Relaxed structures from a DFT study of Au on Si's site at the Lomer edge dislocation in Si (Fd-3m)

They can include metastable forms and reference structures, such as a clean host or a free molecule. Learned potentials proposed many of the starting structures, and made any amorphous part.

The defect in the dipole's cell (AuSi559, charge +1), relaxed in r2SCAN:
560
Lattice="19.118 -19.3038 -1.9265 19.1181 19.3038 1.9234 0 0 15.3992" pbc="T T T"
Si 19.201 -17.248 -0.002
Si 21.217 -15.864 -0.002
Si 17.392 -15.84 -0.003
Si 15.901 -11.675 -0.002
Si 19.632 -11.735 -0.002
Si 23.47 -11.728 -0.003
Si 12.129 -11.559 -0.003
Si 25.449 -10.364 -0.002
Si 14.052 -10.294 -0.002
Si 17.79 -10.311 -0.002
Si 21.554 -10.339 -0.003
Si 8.272 -6.476 0
Si 12.112 -6.477 -0.001
Si 15.828 -6.307 -0.002
Si 19.537 -6.176 -0.003
Si 23.407 -6.153 -0.003
Si 27.366 -6.033 -0.002
Si 31.289 -6.046 -0.002
Si 10.193 -5.242 -0.001
Si 6.489 -5.027 0
Si 13.896 -5.026 -0.001
Si 17.579 -4.808 -0.002
Si 21.408 -4.786 -0.002
Si 25.304 -4.733 -0.003
Si 33.345 -4.742 -0.002
Si 29.339 -4.584 -0.003
Si 8.999 -1.248 -0.001
Si 11.38 -1.25 -0.001
Si 5.411 -0.768 0
Si 14.963 -0.766 -0.001
Si 1.545 -0.711 0
Si 18.826 -0.697 -0.001
Si 26.788 -0.681 -0.007
Si 35.915 -0.668 -0.003
Si 22.68 -0.56 0.009
Si 31.979 -0.552 -0.003
Si 18.852 -18.592 1.924
Si 17.583 -14.484 1.922
Si 21.397 -14.493 1.923
Si 19.534 -13.103 1.922
Si 23.396 -13.131 1.922
Si 15.832 -12.987 1.924
Si 10.19 -9.02 1.924
Si 14.052 -9.01 1.922
Si 17.79 -8.973 1.922
Si 21.556 -8.946 1.921
Si 25.452 -8.928 1.922
Si 29.315 -8.926 1.923
Si 8.261 -7.752 1.925
Si 12.124 -7.753 1.925
Si 15.896 -7.62 1.922
Si 23.474 -7.559 1.921
Si 19.635 -7.548 1.92
Si 27.381 -7.48 1.923
Si 10.192 -3.997 1.925
Si 6.582 -3.726 1.925
Si 13.801 -3.727 1.925
Si 17.386 -3.452 1.921
Si 21.229 -3.385 1.897
Si 25.205 -3.328 1.917
Si 33.478 -3.345 1.924
Si 29.365 -3.149 1.944
Si 8.503 -2.482 1.924
Si 11.88 -2.481 1.925
Si 4.987 -2.101 1.925
Si 15.394 -2.097 1.924
Si 19.193 -2.035 1.921
Si 23.107 -1.967 1.914
Si 35.578 -2.021 1.923
Si 27.159 -1.95 1.932
Si 31.588 -1.901 1.925
Si 7.935 1.894 1.924
Si 12.434 1.894 1.924
Si 3.938 2.022 1.925
Si 16.424 2.026 1.926
Si 20.263 2.079 1.936
Si 23.977 2.119 1.887
Si 34.524 2.1 1.921
Si 27.627 2.436 1.896
Si 31.008 2.484 1.923
Si 10.184 3.112 1.924
Si 6.042 3.344 1.924
Si 14.324 3.346 1.925
Si 18.254 3.451 1.928
Si 22.057 3.506 1.93
Si 25.681 3.653 1.874
Si 32.93 3.728 1.924
Si 29.297 3.977 1.916
Si 8.255 7.486 1.924
Si 12.126 7.484 1.924
Si 16.028 7.572 1.925
Si 19.864 7.574 1.926
Si 23.607 7.626 1.922
Si 27.376 7.741 1.922
Si 10.192 8.929 1.924
Si 14.052 8.935 1.924
Si 17.943 8.964 1.925
Si 21.716 8.985 1.924
Si 25.454 9.008 1.923
Si 29.311 9.004 1.923
Si 23.68 12.991 1.924
Si 16.115 13.135 1.925
Si 19.977 13.107 1.924
Si 18.115 14.497 1.924
Si 21.928 14.486 1.924
Si 19.202 -17.248 3.848
Si 21.217 -15.864 3.848
Si 17.393 -15.839 3.848
Si 15.9 -11.674 3.848
Si 19.632 -11.734 3.847
Si 23.47 -11.728 3.847
Si 12.127 -11.562 3.845
Si 25.449 -10.363 3.847
Si 14.051 -10.295 3.846
Si 17.789 -10.31 3.847
Si 21.554 -10.338 3.846
Si 15.828 -6.307 3.847
Si 19.543 -6.167 3.834
Si 23.403 -6.153 3.843
Si 27.361 -6.033 3.848
Si 10.193 -5.243 3.849
Si 17.579 -4.807 3.846
Si 21.415 -4.771 3.834
Si 25.298 -4.732 3.844
Si 33.344 -4.741 3.849
Si 8.999 -1.247 3.849
Si 11.38 -1.248 3.849
Si 5.41 -0.767 3.85
Si 14.965 -0.765 3.849
Si 35.909 -0.666 3.847
Si 26.689 -0.559 3.818
Si 31.971 -0.545 3.847
Si 7.543 0.544 3.849
Si 12.832 0.545 3.849
Si 3.604 0.668 3.85
Si 16.77 0.672 3.849
Si 20.643 0.722 3.847
Si 24.533 0.751 3.797
Si 34.103 0.768 3.847
Si 28.131 1.24 3.843
Si 30.513 1.244 3.845
Si 10.187 4.573 3.849
Si 6.168 4.743 3.849
Si 25.587 4.981 3.823
Si 33.023 5.028 3.848
Si 29.312 5.227 3.839
Si 8.227 6.039 3.849
Si 12.146 6.037 3.85
Si 23.678 6.299 3.838
Si 27.377 6.44 3.827
Si 31.232 6.467 3.843
Si 21.721 10.319 3.849
Si 25.454 10.29 3.848
Si 19.877 11.741 3.85
Si 23.611 11.678 3.849
Si 22.12 15.841 3.849
Si 18.299 15.866 3.85
Si 20.312 17.25 3.849
Si 8.272 -6.478 3.85
Si 12.11 -6.482 3.851
Si 31.291 -6.051 3.857
Si 6.489 -5.027 3.85
Si 13.895 -5.029 3.85
Si 29.34 -4.596 3.86
Si 1.543 -0.71 3.85
Si 18.837 -0.701 3.85
Si 22.711 -0.655 3.854
Si 14.205 4.742 3.85
Si 18.09 4.816 3.854
Si 21.897 4.842 3.866
Si 16.093 6.173 3.851
Si 19.948 6.212 3.854
Si 17.951 10.35 3.851
Si 14.059 10.367 3.85
Si 16.036 11.736 3.851
Si 12.137 11.816 3.851
Si 18.852 -18.591 5.773
Si 17.584 -14.482 5.773
Si 21.397 -14.493 5.773
Si 19.535 -13.101 5.773
Si 23.396 -13.13 5.772
Si 15.833 -12.986 5.774
Si 10.181 -9.036 5.774
Si 14.05 -9.012 5.772
Si 17.792 -8.968 5.768
Si 21.555 -8.944 5.77
Si 25.45 -8.927 5.772
Si 29.313 -8.925 5.773
Si 8.261 -7.756 5.774
Si 12.117 -7.764 5.773
Si 15.895 -7.62 5.772
Si 23.472 -7.558 5.77
Si 19.639 -7.54 5.765
Si 27.378 -7.479 5.773
Si 10.191 -3.996 5.774
Si 6.581 -3.725 5.774
Si 13.8 -3.726 5.773
Si 17.384 -3.454 5.772
Si 21.216 -3.422 5.771
Si 25.17 -3.336 5.77
Si 33.468 -3.342 5.773
Si 29.325 -3.114 5.77
Si 8.502 -2.481 5.774
Si 11.879 -2.481 5.774
Si 4.986 -2.1 5.775
Si 15.394 -2.098 5.773
Si 19.194 -2.046 5.773
Si 23.063 -2.015 5.776
Si 35.573 -2.019 5.772
Si 27.064 -1.892 5.765
Si 31.575 -1.893 5.772
Si 7.936 1.895 5.774
Si 12.439 1.894 5.774
Si 3.938 2.022 5.774
Si 16.438 2.023 5.775
Si 20.295 2.059 5.776
Si 24.097 2.102 5.753
Si 34.526 2.101 5.772
Si 27.628 2.47 5.768
Si 31.006 2.479 5.771
Si 10.186 3.112 5.774
Si 6.042 3.345 5.774
Si 14.332 3.343 5.774
Si 18.277 3.44 5.774
Si 22.108 3.46 5.768
Si 25.704 3.709 5.766
Si 32.929 3.725 5.772
Si 29.313 3.989 5.769
Si 8.255 7.487 5.774
Si 12.126 7.484 5.775
Si 16.029 7.572 5.776
Si 19.866 7.57 5.779
Si 23.611 7.613 5.77
Si 27.366 7.72 5.762
Si 10.192 8.929 5.775
Si 14.052 8.935 5.776
Si 17.944 8.962 5.777
Si 21.72 8.977 5.771
Si 25.455 9 5.77
Si 29.303 8.991 5.765
Si 23.68 12.989 5.774
Si 16.115 13.137 5.775
Si 19.978 13.106 5.775
Si 18.115 14.496 5.775
Si 21.929 14.485 5.774
Si 19.202 -17.248 7.698
Si 21.217 -15.864 7.697
Si 17.394 -15.839 7.697
Si 15.905 -11.669 7.697
Si 19.632 -11.732 7.697
Si 23.469 -11.727 7.697
Si 12.128 -11.562 7.7
Si 25.447 -10.362 7.697
Si 14.052 -10.293 7.699
Si 17.795 -10.301 7.697
Si 21.554 -10.335 7.697
Si 8.271 -6.479 7.698
Si 12.109 -6.482 7.695
Si 15.826 -6.308 7.698
Si 19.534 -6.181 7.697
Si 23.4 -6.157 7.697
Si 27.355 -6.03 7.697
Si 31.28 -6.036 7.697
Si 10.191 -5.243 7.698
Si 6.489 -5.028 7.698
Si 13.893 -5.03 7.696
Si 17.577 -4.81 7.697
Si 21.4 -4.795 7.698
Si 25.293 -4.733 7.698
Si 33.339 -4.738 7.697
Si 29.318 -4.57 7.697
Si 8.999 -1.247 7.698
Si 11.38 -1.248 7.699
Si 5.41 -0.767 7.699
Si 14.968 -0.766 7.698
Si 1.542 -0.71 7.699
Si 18.841 -0.705 7.698
Si 22.719 -0.659 7.698
Si 35.908 -0.666 7.697
Si 26.673 -0.546 7.696
Si 31.968 -0.544 7.697
Si 7.543 0.544 7.699
Si 12.834 0.544 7.698
Si 3.604 0.668 7.699
Si 16.775 0.669 7.698
Si 20.652 0.714 7.698
Si 24.534 0.759 7.697
Si 34.102 0.768 7.696
Si 28.128 1.244 7.696
Si 30.511 1.246 7.697
Si 10.188 4.573 7.699
Si 6.168 4.743 7.699
Si 14.209 4.74 7.699
Si 18.101 4.808 7.698
Si 21.921 4.815 7.697
Si 25.603 5.012 7.698
Si 33.024 5.027 7.697
Si 29.317 5.233 7.697
Si 8.228 6.039 7.699
Si 12.149 6.036 7.699
Si 16.101 6.167 7.699
Si 19.966 6.195 7.698
Si 23.679 6.302 7.698
Si 27.39 6.459 7.698
Si 31.236 6.471 7.696
Si 21.724 10.312 7.698
Si 25.455 10.284 7.698
Si 14.059 10.366 7.702
Si 17.95 10.352 7.699
Si 16.035 11.737 7.7
Si 19.879 11.737 7.699
Si 23.612 11.674 7.698
Si 12.137 11.814 7.705
Si 22.118 15.842 7.698
Si 18.294 15.868 7.699
Si 20.31 17.251 7.698
Si 18.853 -18.592 9.623
Si 17.584 -14.482 9.623
Si 21.397 -14.493 9.622
Si 19.534 -13.101 9.622
Si 23.396 -13.13 9.622
Si 15.835 -12.984 9.62
Si 10.191 -9.02 9.624
Si 14.053 -9.009 9.624
Si 17.794 -8.967 9.627
Si 21.555 -8.944 9.624
Si 25.451 -8.927 9.623
Si 29.313 -8.925 9.621
Si 8.261 -7.752 9.623
Si 12.124 -7.753 9.623
Si 15.897 -7.618 9.624
Si 23.473 -7.557 9.624
Si 19.64 -7.539 9.63
Si 27.378 -7.479 9.622
Si 10.191 -3.997 9.623
Si 6.581 -3.726 9.623
Si 13.8 -3.727 9.621
Si 17.385 -3.454 9.623
Si 21.217 -3.42 9.624
Si 25.171 -3.335 9.625
Si 33.469 -3.342 9.622
Si 29.325 -3.114 9.624
Si 8.503 -2.481 9.623
Si 11.879 -2.482 9.623
Si 4.986 -2.101 9.624
Si 15.394 -2.099 9.622
Si 19.194 -2.046 9.624
Si 23.064 -2.013 9.623
Si 35.573 -2.02 9.621
Si 27.065 -1.892 9.627
Si 31.575 -1.894 9.622
Si 7.936 1.894 9.623
Si 12.44 1.894 9.623
Si 3.938 2.022 9.624
Si 16.438 2.022 9.622
Si 20.296 2.059 9.621
Si 24.099 2.104 9.637
Si 34.526 2.101 9.621
Si 27.629 2.47 9.625
Si 31.007 2.478 9.623
Si 10.187 3.111 9.623
Si 6.042 3.344 9.623
Si 14.333 3.343 9.623
Si 18.278 3.44 9.623
Si 22.11 3.461 9.626
Si 25.706 3.71 9.631
Si 32.929 3.725 9.622
Si 29.315 3.989 9.623
Si 8.254 7.487 9.623
Si 12.126 7.484 9.623
Si 16.031 7.569 9.622
Si 19.867 7.569 9.616
Si 23.612 7.613 9.626
Si 27.367 7.722 9.633
Si 10.191 8.928 9.623
Si 14.055 8.93 9.623
Si 17.945 8.961 9.62
Si 21.721 8.977 9.625
Si 25.455 9.001 9.626
Si 29.305 8.992 9.629
Si 23.68 12.989 9.621
Si 16.112 13.138 9.624
Si 19.977 13.107 9.622
Si 18.113 14.497 9.623
Si 21.928 14.485 9.622
Si 19.203 -17.248 11.547
Si 21.218 -15.864 11.547
Si 17.394 -15.84 11.547
Si 15.901 -11.674 11.548
Si 19.632 -11.734 11.548
Si 23.47 -11.728 11.547
Si 12.128 -11.559 11.549
Si 25.449 -10.363 11.547
Si 14.052 -10.293 11.548
Si 17.79 -10.31 11.548
Si 21.554 -10.338 11.547
Si 8.272 -6.477 11.549
Si 12.113 -6.477 11.548
Si 15.83 -6.306 11.549
Si 31.292 -6.052 11.537
Si 27.362 -6.033 11.547
Si 10.193 -5.242 11.548
Si 6.489 -5.027 11.548
Si 13.897 -5.026 11.548
Si 17.58 -4.806 11.55
Si 33.345 -4.742 11.545
Si 29.341 -4.596 11.533
Si 8.999 -1.248 11.548
Si 11.38 -1.249 11.548
Si 5.411 -0.768 11.549
Si 14.966 -0.766 11.546
Si 1.543 -0.711 11.549
Si 18.838 -0.7 11.546
Si 22.715 -0.651 11.545
Si 35.91 -0.667 11.546
Si 31.972 -0.545 11.547
Si 7.544 0.543 11.548
Si 12.833 0.544 11.548
Si 3.605 0.668 11.549
Si 16.771 0.671 11.548
Si 34.104 0.768 11.546
Si 28.133 1.241 11.55
Si 30.515 1.245 11.55
Si 10.187 4.573 11.548
Si 6.167 4.743 11.548
Si 14.206 4.742 11.547
Si 18.092 4.814 11.544
Si 21.899 4.842 11.529
Si 33.026 5.03 11.544
Si 8.227 6.039 11.548
Si 12.146 6.037 11.548
Si 16.095 6.171 11.547
Si 19.95 6.211 11.542
Si 31.233 6.468 11.549
Si 17.952 10.35 11.546
Si 21.721 10.318 11.547
Si 25.454 10.29 11.548
Si 14.06 10.365 11.544
Si 16.036 11.735 11.546
Si 19.877 11.74 11.547
Si 23.611 11.678 11.546
Si 12.138 11.813 11.542
Si 22.118 15.841 11.547
Si 18.295 15.867 11.548
Si 20.31 17.25 11.547
Si 19.545 -6.164 11.56
Si 23.405 -6.152 11.551
Si 21.417 -4.768 11.562
Si 25.299 -4.731 11.551
Si 26.692 -0.558 11.574
Si 20.646 0.723 11.55
Si 24.538 0.757 11.596
Si 25.591 4.985 11.571
Si 29.314 5.227 11.553
Si 23.679 6.299 11.559
Si 27.381 6.443 11.566
Si 29.368 -3.15 13.449
Si 18.855 -18.592 13.473
Si 17.583 -14.483 13.472
Si 21.397 -14.494 13.472
Si 19.534 -13.103 13.472
Si 23.396 -13.131 13.472
Si 15.832 -12.988 13.472
Si 10.191 -9.018 13.474
Si 14.052 -9.009 13.473
Si 17.79 -8.973 13.473
Si 21.556 -8.946 13.473
Si 25.452 -8.928 13.472
Si 29.315 -8.926 13.471
Si 8.261 -7.751 13.474
Si 12.124 -7.752 13.473
Si 15.896 -7.619 13.473
Si 23.474 -7.559 13.473
Si 19.636 -7.547 13.474
Si 27.381 -7.48 13.472
Si 10.192 -3.997 13.473
Si 6.582 -3.726 13.474
Si 13.803 -3.725 13.473
Si 17.388 -3.45 13.474
Si 21.234 -3.38 13.5
Si 25.207 -3.326 13.478
Si 33.479 -3.346 13.471
Si 8.504 -2.482 13.473
Si 11.88 -2.481 13.473
Si 4.987 -2.1 13.474
Si 15.396 -2.096 13.473
Si 19.195 -2.034 13.476
Si 23.112 -1.958 13.489
Si 27.163 -1.951 13.457
Si 35.579 -2.021 13.471
Si 31.589 -1.902 13.468
Si 7.935 1.894 13.473
Si 12.435 1.894 13.473
Si 3.939 2.022 13.474
Si 16.426 2.025 13.471
Si 20.268 2.078 13.462
Si 23.993 2.128 13.502
Si 34.526 2.1 13.472
Si 27.632 2.438 13.495
Si 31.012 2.485 13.471
Si 10.184 3.112 13.473
Si 6.042 3.344 13.473
Si 14.325 3.345 13.473
Si 18.257 3.45 13.47
Si 22.065 3.504 13.465
Si 25.691 3.662 13.52
Si 32.934 3.729 13.468
Si 29.302 3.978 13.477
Si 8.255 7.486 13.473
Si 12.125 7.484 13.473
Si 16.028 7.572 13.472
Si 19.864 7.574 13.469
Si 23.607 7.626 13.474
Si 27.375 7.741 13.475
Si 10.191 8.929 13.473
Si 14.052 8.935 13.472
Si 17.943 8.963 13.472
Si 21.717 8.985 13.472
Si 25.454 9.007 13.473
Si 29.311 9.004 13.472
Si 23.68 12.99 13.472
Si 16.116 13.135 13.472
Si 19.977 13.107 13.472
Si 18.115 14.497 13.472
Si 21.928 14.486 13.472
Si 7.544 0.543 15.399
Si 12.83 0.545 15.398
Si 3.606 0.668 15.399
Si 16.763 0.678 15.399
Au 24.734 0.681 15.4
Si 20.617 0.757 15.4
Si 34.107 0.763 15.396
Si 28.161 1.179 15.395
Si 30.54 1.248 15.396
Si 10.186 4.573 15.398
Si 6.168 4.742 15.398
Si 14.204 4.742 15.398
Si 18.09 4.817 15.398
Si 21.894 4.85 15.396
Si 25.599 5.025 15.399
Si 33.024 5.026 15.396
Si 29.313 5.231 15.396
Si 8.227 6.039 15.398
Si 12.146 6.038 15.398
Si 16.093 6.173 15.398
Si 19.946 6.216 15.397
Si 23.671 6.313 15.398
Si 27.392 6.465 15.398
Si 31.234 6.468 15.396
Si 21.72 10.319 15.398
Si 25.454 10.292 15.398
Si 14.059 10.367 15.397
Si 17.951 10.35 15.398
Si 16.036 11.736 15.398
Si 19.876 11.741 15.398
Si 23.61 11.679 15.397
Si 12.137 11.816 15.396
Si 22.12 15.841 15.398
Si 18.299 15.866 15.398
Si 20.313 17.25 15.398
